Relaxed structures: F-43m BAs(100) on P43212 Y2Ge2O7(001)

4 cells of BAs(100) on 1 of Y2Ge2O7(001), with [01-1] along [100]; the film is strained by +0.6% and +0.6% in the plane and −0.2% along its normal. The learned potential PET-MAD placed the film on the substrate, for up to three pairs of terminations. DFT then relaxed up to 6 Å on each side of the interface, with the rest of the substrate held and the rest of the film rigid, and the same atoms of each slab alone.

The interface (40 As, 40 B, 12 Ge, 42 O and 12 Y atoms), relaxed in r2SCAN+rVV10:
146
Lattice="6.7994 0 0 0 6.7994 0 0 0 57.6" pbc="T T F"
O 4.925 4.329 6.507
O 3.517 1.601 6.946
Y 4.157 6.213 7.211
Ge 3.965 3.221 7.479
O 2.838 4.617 7.996
O 4.879 2.674 8.956
O 4.721 6.166 9.288
O 0.413 4.547 9.973
O 0.568 0.327 10.063
Y 2.503 5.666 10.176
Ge 6.141 5.892 10.283
Ge 4.099 2.351 10.508
Y 0.832 2.493 10.552
O 2.88 3.585 10.663
O 2.958 1.055 10.951
O 5.568 2.26 11.437
O 5.393 5.604 11.869
O 2.385 5.554 12.46
O 1.097 2.971 12.787
Y 2.398 0.845 13.325
O 3.614 2.873 13.438
Ge 2.36 4.078 13.386
O 0.214 0.526 13.469
Ge 5.76 6.121 13.522
Y 5.798 2.554 13.583
O 4.497 0.428 14.121
O 5.827 4.652 14.45
O 2.056 4.743 15.001
O 2.148 0.973 15.552
O 6.371 2.303 15.881
Y 4.245 1.001 16.42
Ge 0.678 1.04 16.48
O 6.273 6.585 16.533
O 3.926 3.186 16.564
Ge 2.722 4.439 16.617
Y 5.954 4.401 16.678
O 3.828 5.702 17.216
O 1.252 4.372 17.545
O 1.344 1.344 18.096
O 4.372 1.252 18.647
O 5.702 3.828 18.976
Y 4.401 5.954 19.514
Ge 4.439 2.722 19.575
O 3.186 3.926 19.628
Ge 1.04 0.678 19.712
O 6.585 6.273 19.659
Y 1.001 4.245 19.772
O 2.318 6.375 20.3
O 0.986 2.148 20.629
O 4.732 2.096 21.185
O 4.625 5.779 21.859
O 0.42 4.481 22.035
O 0.47 0.204 22.482
Y 2.486 5.938 22.542
Ge 3.952 2.539 22.71
Ge 6.136 5.694 22.708
O 2.708 3.75 22.796
Y 0.812 2.346 22.882
O 2.958 1.185 23.2
O 5.349 3.108 23.572
O 6.051 5.561 24.533
O 0.079 1.501 24.83
Ge 6.722 0.019 25.724
Y 5.688 3.197 25.685
As 1.883 3.197 26.745
O 5.339 1.078 26.847
As 2.024 6.503 26.827
O 5.308 4.9 26.98
B 1.867 1.484 27.967
B 1.871 4.814 28.045
B 5.319 1.288 28.165
B 5.297 4.874 28.278
As 3.545 1.445 29.232
As 0.254 1.419 29.283
As 0.256 4.845 29.336
As 3.529 4.858 29.312
B 0.194 3.127 30.496
B 3.587 3.136 30.476
B 0.203 6.539 30.528
B 3.588 6.556 30.5
As 1.895 3.127 31.682
As 5.29 3.132 31.671
As 1.9 6.549 31.699
As 5.293 6.545 31.684
B 1.902 1.438 32.873
B 5.301 1.438 32.873
B 1.902 4.838 32.873
B 5.301 4.838 32.873
As 0.202 1.438 34.065
As 3.601 1.438 34.065
As 0.202 4.838 34.065
As 3.601 4.838 34.065
B 0.202 3.138 35.257
B 3.601 3.138 35.257
B 0.202 6.538 35.257
B 3.601 6.538 35.257
As 1.902 3.138 36.45
As 5.301 3.138 36.45
As 1.902 6.538 36.45
As 5.301 6.538 36.45
B 1.902 1.438 37.642
B 5.301 1.438 37.642
B 1.902 4.838 37.642
B 5.301 4.838 37.642
As 0.202 1.438 38.834
As 3.601 1.438 38.834
As 0.202 4.838 38.834
As 3.601 4.838 38.834
B 0.202 3.138 40.026
B 3.601 3.138 40.026
B 0.202 6.538 40.026
B 3.601 6.538 40.026
As 1.902 3.138 41.218
As 5.301 3.138 41.218
As 1.902 6.538 41.218
As 5.301 6.538 41.218
B 1.902 1.438 42.41
B 5.301 1.438 42.41
B 1.902 4.838 42.41
B 5.301 4.838 42.41
As 0.202 1.438 43.602
As 3.601 1.438 43.602
As 0.202 4.838 43.602
As 3.601 4.838 43.602
B 0.202 3.138 44.794
B 3.601 3.138 44.794
B 0.202 6.538 44.794
B 3.601 6.538 44.794
As 1.903 3.131 45.927
As 1.903 6.553 45.926
As 5.304 3.124 46.036
As 5.304 6.555 46.035
B 1.902 4.843 47.033
B 1.901 1.442 47.094
B 5.302 4.84 47.218
B 5.303 1.44 47.331
As 0.258 4.84 48.331
As 3.551 4.84 48.33
As 0.315 1.44 48.473
As 3.494 1.442 48.466
B 0.922 3.209 49.338
B 2.882 3.208 49.337
B 0.913 6.471 49.337
B 2.894 6.475 49.337
As 1.903 3.591 51.086
As 1.906 6.1 51.08

The strained slab of F-43m BAs(100) alone (40 As and 40 B atoms), relaxed in r2SCAN+rVV10:
80
Lattice="6.7994 0 0 0 6.7994 0 0 0 38.4" pbc="T T F"
As 1.241 3.137 7.205
As 1.362 6.536 7.295
B 1.893 1.453 8.265
B 1.893 4.819 8.265
B 5.348 2.311 8.771
B 5.348 3.962 8.77
As 3.599 1.48 9.436
As 3.599 4.792 9.436
As 0.219 1.457 9.546
As 0.22 4.814 9.547
B 3.654 6.536 10.605
B 3.608 3.136 10.731
B 0.183 6.535 10.708
B 0.286 3.135 10.798
As 5.327 3.135 11.916
As 1.933 6.535 11.856
As 5.301 6.535 11.888
As 1.952 3.135 11.951
B 1.927 1.436 13.095
B 5.327 1.436 13.095
B 1.927 4.835 13.095
B 5.327 4.835 13.095
As 0.228 1.436 14.287
As 3.627 1.436 14.287
As 0.228 4.835 14.287
As 3.627 4.835 14.287
B 0.228 3.135 15.479
B 3.627 3.135 15.479
B 0.228 6.535 15.479
B 3.627 6.535 15.479
As 1.927 3.135 16.671
As 5.327 3.135 16.671
As 1.927 6.535 16.671
As 5.327 6.535 16.671
B 1.927 1.436 17.863
B 5.327 1.436 17.863
B 1.927 4.835 17.863
B 5.327 4.835 17.863
As 0.228 1.436 19.055
As 3.627 1.436 19.055
As 0.228 4.835 19.055
As 3.627 4.835 19.055
B 0.228 3.135 20.247
B 3.627 3.135 20.247
B 0.228 6.535 20.247
B 3.627 6.535 20.247
As 1.927 3.135 21.439
As 5.327 3.135 21.439
As 1.927 6.535 21.439
As 5.327 6.535 21.439
B 1.927 1.436 22.631
B 5.327 1.436 22.631
B 1.927 4.835 22.631
B 5.327 4.835 22.631
As 0.228 1.436 23.824
As 3.627 1.436 23.824
As 0.228 4.835 23.824
As 3.627 4.835 23.824
B 0.228 3.135 25.016
B 3.627 3.135 25.016
B 0.228 6.535 25.016
B 3.627 6.535 25.016
As 1.929 3.127 26.148
As 1.929 6.55 26.148
As 5.331 3.121 26.258
As 5.33 6.552 26.257
B 1.927 1.439 27.316
B 1.928 4.841 27.254
B 5.328 4.837 27.439
B 5.329 1.437 27.553
As 0.284 4.837 28.553
As 3.577 4.837 28.551
As 0.341 1.437 28.695
As 3.521 1.439 28.688
B 0.948 3.206 29.559
B 2.908 3.205 29.558
B 0.939 6.468 29.559
B 2.92 6.472 29.558
As 1.929 3.588 31.307
As 1.932 6.097 31.302

The interface (40 As, 40 B, 12 Ge, 42 O and 12 Y atoms), relaxed in r2SCAN+rVV10:
146
Lattice="6.7994 0 0 0 6.7994 0 0 0 57.6" pbc="T T F"
O 4.925 4.329 6.605
O 3.517 1.601 7.045
Y 4.157 6.213 7.309
Ge 3.965 3.221 7.577
O 2.838 4.617 8.095
O 4.879 2.674 9.054
O 4.721 6.166 9.386
O 0.413 4.547 10.071
O 0.568 0.327 10.161
Y 2.503 5.666 10.275
Ge 6.141 5.892 10.381
Ge 4.099 2.351 10.606
Y 0.832 2.493 10.65
O 2.88 3.585 10.761
O 2.958 1.055 11.05
O 5.568 2.26 11.536
O 5.393 5.604 11.968
O 2.385 5.554 12.559
O 1.097 2.971 12.885
Y 2.398 0.845 13.423
O 3.614 2.873 13.537
Ge 2.36 4.078 13.484
O 0.214 0.526 13.568
Ge 5.76 6.121 13.62
Y 5.798 2.554 13.681
O 4.497 0.428 14.219
O 5.827 4.652 14.549
O 2.056 4.743 15.1
O 2.148 0.973 15.651
O 6.371 2.303 15.98
Y 4.245 1.001 16.518
Ge 0.678 1.04 16.579
O 6.273 6.585 16.631
O 3.926 3.186 16.662
Ge 2.722 4.439 16.715
Y 5.954 4.401 16.776
O 3.828 5.702 17.314
O 1.252 4.372 17.643
O 1.344 1.344 18.194
O 4.372 1.252 18.745
O 5.702 3.828 19.075
Y 4.401 5.954 19.613
Ge 4.439 2.722 19.674
O 3.186 3.926 19.726
Ge 1.04 0.678 19.81
O 6.585 6.273 19.757
Y 1.001 4.245 19.871
O 2.306 6.363 20.408
O 0.99 2.134 20.765
O 4.695 2.06 21.272
O 4.653 5.76 21.868
O 0.507 4.484 22.119
Y 2.518 5.855 22.635
O 0.497 0.219 22.755
Ge 6.154 5.699 22.76
Ge 3.993 2.374 22.856
Y 0.864 2.358 23.061
O 2.861 3.693 23.092
O 2.904 1.094 23.314
O 5.458 2.561 23.758
O 5.9 5.376 24.433
O 0.542 2.448 25.573
Y 5.445 3.726 25.592
O 3.644 5.119 26.165
Ge 0.595 0.852 26.312
O 3.848 2.217 26.358
B 3.806 1.577 27.447
B 3.516 4.869 27.395
As 5.567 1.226 28.573
As 2.03 1.263 28.59
As 5.489 4.632 28.55
As 1.854 4.669 28.572
B 2.048 2.979 29.766
B 5.446 2.951 29.764
B 5.446 6.333 29.754
B 2.038 6.354 29.771
As 0.347 2.951 30.979
As 3.747 2.951 30.969
As 0.343 6.36 30.982
As 3.745 6.353 30.964
B 0.34 1.258 32.168
B 3.744 1.253 32.16
B 0.345 4.655 32.164
B 3.746 4.655 32.158
As 2.044 1.252 33.357
As 5.444 1.252 33.357
As 2.044 4.652 33.357
As 5.444 4.652 33.357
B 2.044 2.952 34.549
B 5.444 2.952 34.549
B 2.044 6.352 34.549
B 5.444 6.352 34.549
As 0.344 2.952 35.741
As 3.744 2.952 35.741
As 0.344 6.352 35.741
As 3.744 6.352 35.741
B 0.344 1.252 36.933
B 3.744 1.252 36.933
B 0.344 4.652 36.933
B 3.744 4.652 36.933
As 2.044 1.252 38.126
As 5.444 1.252 38.126
As 2.044 4.652 38.126
As 5.444 4.652 38.126
B 2.044 2.952 39.318
B 5.444 2.952 39.318
B 2.044 6.352 39.318
B 5.444 6.352 39.318
As 0.344 2.952 40.51
As 3.744 2.952 40.51
As 0.344 6.352 40.51
As 3.744 6.352 40.51
B 0.344 1.252 41.702
B 3.744 1.252 41.702
B 0.344 4.652 41.702
B 3.744 4.652 41.702
As 2.044 1.252 42.894
As 5.444 1.252 42.894
As 2.044 4.652 42.894
As 5.444 4.652 42.894
B 2.044 2.952 44.086
B 5.444 2.952 44.086
B 2.044 6.352 44.086
B 5.444 6.352 44.086
As 0.344 2.952 45.278
As 3.744 2.952 45.278
As 0.344 6.352 45.278
As 3.744 6.352 45.278
B 0.342 4.653 46.445
B 3.743 4.653 46.422
B 0.343 1.253 46.472
B 3.743 1.253 46.52
As 2.067 4.655 47.593
As 5.424 4.656 47.596
As 2.003 1.255 47.708
As 5.487 1.256 47.709
B 1.925 3.017 48.832
B 5.557 3.018 48.834
B 1.926 6.293 48.833
B 5.557 6.294 48.836
As 3.743 3.015 49.983
As 3.744 6.293 49.984
As 0.343 3.338 50.162
As 0.343 5.973 50.168
B 3.748 1.254 50.785
B 3.747 4.654 51.094

The strained slab of F-43m BAs(100) alone (40 As and 40 B atoms), relaxed in r2SCAN+rVV10:
80
Lattice="6.7994 0 0 0 6.7994 0 0 0 38.4" pbc="T T F"
B 3.724 0.434 7.593
B 3.724 5.543 7.594
As 1.985 1.253 8.205
As 5.463 1.253 8.205
As 1.984 4.724 8.205
As 5.463 4.725 8.206
B 2.054 2.988 9.367
B 5.394 2.988 9.367
B 2.012 6.388 9.471
B 5.436 6.389 9.471
As 0.324 2.99 10.585
As 3.724 2.99 10.615
As 0.324 6.389 10.677
As 3.724 6.389 10.688
B 0.324 1.303 11.822
B 3.724 1.298 11.834
B 0.324 4.676 11.822
B 3.724 4.681 11.834
As 2.024 1.29 13.023
As 5.423 1.29 13.023
As 2.024 4.69 13.023
As 5.423 4.69 13.023
B 2.024 2.99 14.215
B 5.423 2.99 14.215
B 2.024 6.39 14.215
B 5.423 6.39 14.215
As 0.324 2.99 15.407
As 3.724 2.99 15.407
As 0.324 6.39 15.407
As 3.724 6.39 15.407
B 0.324 1.29 16.6
B 3.724 1.29 16.6
B 0.324 4.69 16.6
B 3.724 4.69 16.6
As 2.024 1.29 17.792
As 5.423 1.29 17.792
As 2.024 4.69 17.792
As 5.423 4.69 17.792
B 2.024 2.99 18.984
B 5.423 2.99 18.984
B 2.024 6.39 18.984
B 5.423 6.39 18.984
As 0.324 2.99 20.176
As 3.724 2.99 20.176
As 0.324 6.39 20.176
As 3.724 6.39 20.176
B 0.324 1.29 21.368
B 3.724 1.29 21.368
B 0.324 4.69 21.368
B 3.724 4.69 21.368
As 2.024 1.29 22.56
As 5.423 1.29 22.56
As 2.024 4.69 22.56
As 5.423 4.69 22.56
B 2.024 2.99 23.752
B 5.423 2.99 23.752
B 2.024 6.39 23.752
B 5.423 6.39 23.752
As 0.324 2.99 24.944
As 3.724 2.99 24.944
As 0.324 6.39 24.944
As 3.724 6.39 24.944
B 0.323 1.291 26.139
B 0.322 4.691 26.111
B 3.723 4.691 26.089
B 3.722 1.291 26.186
As 2.046 4.694 27.26
As 5.404 4.694 27.262
As 1.983 1.293 27.374
As 5.466 1.294 27.375
B 1.905 3.055 28.498
B 5.537 3.056 28.5
B 1.905 6.331 28.499
B 5.537 6.333 28.502
As 3.723 3.053 29.65
As 3.724 6.332 29.651
As 0.323 3.376 29.828
As 0.323 6.011 29.834
B 3.728 1.292 30.451
B 3.727 4.692 30.76
